Relaxed structures: R-3m AgScO2(01-12) on I-42d SiO2(110)

5 cells of AgScO2(01-12) on 4 of SiO2(110), with [20-2-1] along [001]; the film is strained by +1.3% and −3.6% in the plane and +0.8% along its normal. The learned potential PET-MAD placed the film on the substrate, for up to three pairs of terminations. DFT then relaxed up to 6 Å on each side of the interface, with the rest of the substrate held and the rest of the film rigid, and the same atoms of each slab alone.

The interface (35 Ag, 158 O, 35 Sc and 44 Si atoms), relaxed in r2SCAN+rVV10:
272
Lattice="-5.2997 5.0174 0 -9.5004 -10.0349 0 0 0 50.4" pbc="T T F"
O -8.774 -7.956 6.761
O -9.049 -2.938 6.761
O -4.024 -2.938 6.761
O -4.299 2.079 6.761
Si -7.595 -7.558 7.616
Si -7.87 -2.54 7.616
Si -2.845 -2.54 7.616
Si -3.119 2.477 7.616
O -12.03 -6.091 7.895
O -7.005 -6.091 7.895
O -7.28 -1.074 7.895
O -2.255 -1.074 7.895
O -12.066 -3.53 8.582
O -7.041 -3.53 8.582
O -7.316 1.488 8.582
O -2.291 1.488 8.582
Si -12.271 -5.047 9.105
Si -7.246 -5.047 9.105
Si -7.521 -0.03 9.105
Si -2.496 -0.03 9.105
O -13.775 -5.293 9.637
O -8.75 -5.293 9.637
O -9.025 -0.275 9.637
O -4 -0.275 9.637
O -11.261 -5.298 10.333
O -6.236 -5.299 10.333
O -6.51 -0.281 10.333
O -1.485 -0.281 10.333
Si -14.788 -5.018 10.859
Si -9.764 -5.018 10.859
Si -10.038 0 10.859
Si -5.013 0 10.859
O -9.312 -8.507 11.347
O -9.587 -3.489 11.347
O -4.562 -3.489 11.347
O -4.837 1.528 11.347
O -9.45 -6.001 12.098
O -9.725 -0.984 12.098
O -4.7 -0.984 12.098
O -4.975 4.034 12.098
Si -9.638 -7.526 12.589
Si -9.912 -2.509 12.589
Si -4.888 -2.509 12.589
Si -5.162 2.509 12.589
O -11.15 -7.797 13.08
O -11.425 -2.779 13.08
O -6.4 -2.779 13.08
O -6.675 2.238 13.08
O -8.638 -7.797 13.825
O -8.913 -2.779 13.825
O -3.888 -2.779 13.825
O -4.162 2.238 13.825
Si -7.125 -7.526 14.316
Si -7.4 -2.509 14.316
Si -2.375 -2.509 14.316
Si -2.65 2.509 14.316
O -11.963 -6.001 14.807
O -6.938 -6.001 14.807
O -7.213 -0.984 14.807
O -2.187 -0.984 14.807
O -12.1 -3.492 15.553
O -7.075 -3.492 15.553
O -7.35 1.525 15.553
O -2.325 1.525 15.553
Si -12.288 -5.017 16.044
Si -7.263 -5.017 16.044
Si -7.537 0 16.044
Si -2.513 0 16.044
O -13.8 -5.288 16.535
O -8.775 -5.288 16.535
O -9.05 -0.271 16.535
O -4.025 -0.271 16.535
O -11.288 -5.288 17.28
O -6.263 -5.288 17.28
O -6.537 -0.271 17.28
O -1.512 -0.271 17.28
Si -9.775 -5.017 17.771
Si -4.75 -5.017 17.771
Si -5.025 0 17.771
Si 0 0 17.771
O -9.313 -8.51 18.262
O -9.588 -3.492 18.262
O -4.563 -3.492 18.262
O -4.837 1.525 18.262
O -9.45 -6.001 19.007
O -9.725 -0.984 19.007
O -4.7 -0.984 19.007
O -4.975 4.034 19.007
Si -9.638 -7.526 19.498
Si -9.912 -2.509 19.498
Si -4.888 -2.509 19.498
Si -5.162 2.509 19.498
O -6.408 -2.934 19.828
O -11.419 -2.846 19.936
O -6.69 2.351 20.022
O -11.094 -7.736 20.208
O -8.565 -7.694 20.719
O -8.905 -2.866 20.718
O -4.173 2.174 20.7
O -3.919 -2.709 20.765
Si -7.357 -2.593 21.075
Si -12.337 -2.493 21.209
Si -2.398 -2.5 21.279
O -7.143 -1.008 21.303
Si -2.74 2.471 21.359
O -6.551 -6.038 21.701
O -12.299 -6.063 21.971
O -2.208 -1.07 22
O -12.049 -3.494 22.44
O -6.847 -3.459 22.351
O -7.412 1.384 22.376
Si -7.48 -0.189 22.643
O -2.626 1.425 22.573
Si -6.908 -4.986 22.883
Si -12.221 -4.936 23.128
O -8.931 -0.727 23.143
O -8.474 -5.265 23.151
Si -2.533 -0.054 23.217
O -6.394 -0.584 23.739
O -9.601 -7.563 23.849
O -3.841 -0.55 24.028
O -10.963 -5.294 24.066
O -13.499 -4.826 24.132
Si -9.493 -5.958 24.18
O -5.921 -5.155 24.203
O -1.276 0.06 24.24
Si -9.523 -9.016 24.565
Si -9.599 -0.297 24.553
Si -5.243 -0.034 24.709
O -5.164 1.512 25.091
O -8.841 0.975 25.179
O -8.932 -5.672 25.632
O -9.363 -1.389 25.807
O -9.575 -8.683 26.193
O -5.78 -0.644 26.201
Ag -8.465 -3.522 26.63
O -12.002 -2.694 26.693
O -3.051 0.368 26.75
Sc -7.989 0.226 26.874
Ag -5.186 -2.503 27.003
Sc -8.495 -6.932 27.124
Sc -4.884 1.185 27.065
Ag -14.084 -5.413 27.249
Ag -11.214 -4.523 27.202
Ag -2.278 -1.455 27.178
Sc -10.945 -1.088 27.199
Sc -11.445 -8.159 27.265
O -4.524 -4.359 27.727
O -6.847 1.69 27.673
O -3.762 2.764 27.744
O -10.465 -6.4 27.763
O -7.399 -5.245 27.753
O -7.767 -0.484 28.961
O -8.39 -7.436 29.18
O -10.709 -1.469 29.174
O -4.792 0.563 29.152
O -1.801 1.531 29.238
Ag -6.967 -2.28 29.645
Ag -4.021 -1.285 29.734
Sc -9.613 0.234 29.746
Sc -6.669 1.156 29.736
Sc -10.263 -6.747 29.786
Sc -7.304 -5.737 29.778
Ag -12.909 -4.246 29.794
Ag -9.935 -3.275 29.774
Ag -1.058 -0.305 29.811
Sc -3.726 2.231 29.804
O -12.159 -6.092 30.4
O -9.176 -5.079 30.402
O -6.197 -4.076 30.381
O -3.236 -3.12 30.362
O -5.608 2.882 30.37
O -10.099 -7.256 31.83
O -7.139 -6.252 31.83
O -9.478 -0.231 31.83
O -6.518 0.772 31.83
O -3.558 1.776 31.83
Ag -9.336 -9.075 32.437
Sc -11.986 -6.566 32.438
Sc -9.026 -5.562 32.438
Sc -6.066 -4.559 32.438
Ag -11.675 -3.054 32.437
Ag -8.715 -2.05 32.437
Ag -5.755 -1.047 32.437
Ag -2.795 -0.043 32.437
Sc -8.405 1.462 32.438
Sc -5.445 2.466 32.438
O -13.871 -5.876 33.046
O -10.911 -4.873 33.046
O -7.951 -3.869 33.046
O -4.991 -2.866 33.046
O -2.031 -1.862 33.046
O -11.866 -7.019 34.507
O -8.906 -6.016 34.507
O -5.945 -5.012 34.507
O -8.285 1.009 34.507
O -5.325 2.012 34.507
Ag -8.143 -7.835 35.114
Sc -10.793 -5.325 35.115
Sc -7.832 -4.322 35.115
Sc -4.872 -3.318 35.115
Ag -10.482 -1.814 35.114
Ag -7.522 -0.81 35.114
Ag -4.562 0.193 35.114
Ag -1.602 1.197 35.114
Sc -7.212 2.702 35.115
Sc -4.252 3.706 35.115
O -12.678 -4.636 35.723
O -9.718 -3.633 35.723
O -6.758 -2.629 35.723
O -3.798 -1.626 35.723
O -0.838 -0.622 35.723
O -10.672 -5.779 37.184
O -7.713 -4.776 37.184
O -4.752 -3.772 37.184
O -7.092 2.249 37.184
O -4.132 3.252 37.184
Ag -9.909 -7.598 37.792
Ag -6.949 -6.595 37.792
Sc -12.559 -5.089 37.792
Sc -9.599 -4.085 37.792
Sc -6.639 -3.082 37.792
Sc -3.679 -2.078 37.792
Ag -9.289 -0.574 37.792
Ag -6.329 0.43 37.792
Ag -3.369 1.433 37.792
Sc -6.019 3.943 37.792
O -9.146 -9.417 38.4
O -11.485 -3.396 38.4
O -8.525 -2.393 38.4
O -5.565 -1.389 38.4
O -2.605 -0.385 38.4
O -12.416 -5.528 39.841
O -9.456 -4.524 39.841
O -6.496 -3.521 39.841
O -3.536 -2.517 39.841
O -5.876 3.504 39.841
Ag -11.648 -7.352 40.395
Ag -8.688 -6.348 40.395
Ag -5.728 -5.345 40.395
Ag -8.068 0.676 40.395
Ag -5.108 1.68 40.395
Sc -14.284 -4.879 40.474
Sc -11.324 -3.876 40.474
Sc -8.364 -2.872 40.474
Sc -5.404 -1.869 40.474
Sc -2.443 -0.865 40.474
O -7.918 -8.165 40.997
O -10.258 -2.144 40.997
O -7.298 -1.141 40.997
O -4.338 -0.137 40.997
O -1.378 0.866 40.997
O -14.175 -5.202 42.563
O -11.215 -4.198 42.563
O -8.255 -3.195 42.563
O -5.295 -2.191 42.563
O -2.334 -1.188 42.563
Ag -10.43 -6.063 43.034
Ag -7.47 -5.06 43.034
Ag -4.51 -4.056 43.034
Sc -13.149 -3.373 43.014
Sc -10.188 -2.369 43.014
Sc -7.229 -1.366 43.014
Sc -4.269 -0.362 43.014
Sc -1.308 0.641 43.014
Ag -6.85 1.964 43.034
Ag -3.89 2.968 43.034
O -9.669 -7.879 43.639
O -6.709 -6.875 43.639
O -9.049 -0.854 43.639
O -6.089 0.149 43.639
O -3.129 1.153 43.639

The strained slab of R-3m AgScO2(01-12) alone (35 Ag, 70 O and 35 Sc atoms), relaxed in r2SCAN+rVV10:
140
Lattice="-5.2997 5.0174 0 -9.5004 -10.0349 0 0 0 30.24" pbc="T T F"
O -9.579 -8.769 6.604
O -11.918 -2.748 6.605
O -8.959 -1.745 6.605
O -5.998 -0.741 6.605
O -3.038 0.262 6.604
Sc -8.444 -7.249 7.216
Ag -14.123 -5.56 7.224
Ag -11.163 -4.556 7.225
Ag -8.203 -3.553 7.225
Ag -5.243 -2.55 7.225
Ag -2.283 -1.546 7.225
Sc -10.784 -1.228 7.215
Sc -7.824 -0.225 7.216
Sc -4.864 0.779 7.216
Sc -1.904 1.783 7.215
O -10.378 -6.42 7.669
O -7.418 -5.417 7.669
O -4.458 -4.413 7.669
O -6.798 1.608 7.669
O -3.838 2.611 7.669
O -8.372 -7.478 9.234
O -10.712 -1.457 9.234
O -7.751 -0.454 9.234
O -4.791 0.55 9.234
O -1.831 1.553 9.234
Sc -10.268 -6.749 9.759
Sc -7.308 -5.746 9.759
Ag -12.904 -4.276 9.833
Ag -9.944 -3.272 9.832
Ag -6.984 -2.269 9.832
Ag -4.024 -1.265 9.833
Ag -1.064 -0.262 9.833
Sc -9.647 0.275 9.759
Sc -6.687 1.279 9.759
Sc -3.727 2.282 9.759
O -12.137 -6.1 10.39
O -9.177 -5.097 10.39
O -6.216 -4.093 10.39
O -3.257 -3.09 10.39
O -5.596 2.931 10.39
O -10.104 -7.236 11.835
O -7.143 -6.233 11.835
O -9.483 -0.212 11.835
O -6.523 0.792 11.835
O -3.563 1.795 11.835
Ag -9.34 -9.055 12.443
Sc -11.99 -6.546 12.443
Sc -9.03 -5.543 12.443
Sc -6.07 -4.539 12.443
Ag -11.68 -3.034 12.443
Ag -8.72 -2.031 12.443
Ag -5.76 -1.027 12.443
Ag -2.8 -0.024 12.443
Sc -8.41 1.482 12.443
Sc -5.45 2.485 12.443
O -13.876 -5.857 13.052
O -10.916 -4.853 13.052
O -7.956 -3.85 13.052
O -4.996 -2.846 13.052
O -2.036 -1.843 13.052
O -11.87 -7 14.513
O -8.91 -5.996 14.513
O -5.95 -4.993 14.513
O -8.29 1.028 14.513
O -5.33 2.032 14.513
Ag -8.147 -7.815 15.12
Sc -10.797 -5.306 15.121
Sc -7.837 -4.303 15.121
Sc -4.877 -3.299 15.121
Ag -10.487 -1.794 15.12
Ag -7.527 -0.791 15.12
Ag -4.567 0.213 15.12
Ag -1.607 1.216 15.12
Sc -7.217 2.722 15.121
Sc -4.257 3.725 15.121
O -12.683 -4.617 15.729
O -9.723 -3.613 15.729
O -6.763 -2.61 15.729
O -3.803 -1.606 15.729
O -0.843 -0.603 15.729
O -10.677 -5.76 17.19
O -7.717 -4.756 17.19
O -4.757 -3.753 17.19
O -7.097 2.268 17.19
O -4.137 3.272 17.19
Ag -9.914 -7.579 17.798
Ag -6.954 -6.575 17.798
Sc -12.564 -5.069 17.798
Sc -9.604 -4.066 17.798
Sc -6.644 -3.062 17.798
Sc -3.684 -2.059 17.798
Ag -9.294 -0.554 17.798
Ag -6.334 0.449 17.798
Ag -3.374 1.453 17.798
Sc -6.024 3.962 17.798
O -9.15 -9.397 18.406
O -11.49 -3.376 18.406
O -8.53 -2.373 18.406
O -5.57 -1.369 18.406
O -2.61 -0.366 18.406
O -12.421 -5.508 19.847
O -9.461 -4.505 19.847
O -6.501 -3.501 19.847
O -3.541 -2.498 19.847
O -5.881 3.523 19.847
Ag -11.653 -7.332 20.401
Ag -8.693 -6.329 20.401
Ag -5.733 -5.325 20.401
Ag -8.073 0.696 20.401
Ag -5.113 1.699 20.401
Sc -14.288 -4.86 20.48
Sc -11.328 -3.856 20.48
Sc -8.368 -2.853 20.48
Sc -5.408 -1.849 20.48
Sc -2.448 -0.846 20.48
O -7.923 -8.146 21.003
O -10.263 -2.125 21.003
O -7.303 -1.121 21.003
O -4.343 -0.118 21.003
O -1.383 0.885 21.003
O -14.179 -5.182 22.569
O -11.219 -4.179 22.569
O -8.259 -3.175 22.569
O -5.299 -2.172 22.569
O -2.339 -1.168 22.569
Ag -10.435 -6.044 23.04
Ag -7.475 -5.04 23.04
Ag -4.515 -4.037 23.04
Sc -13.153 -3.353 23.02
Sc -10.193 -2.35 23.02
Sc -7.233 -1.346 23.02
Sc -4.273 -0.343 23.02
Sc -1.313 0.661 23.02
Ag -6.854 1.984 23.04
Ag -3.894 2.988 23.04
O -9.674 -7.859 23.645
O -6.714 -6.856 23.645
O -9.054 -0.835 23.645
O -6.094 0.169 23.645
O -3.134 1.172 23.645
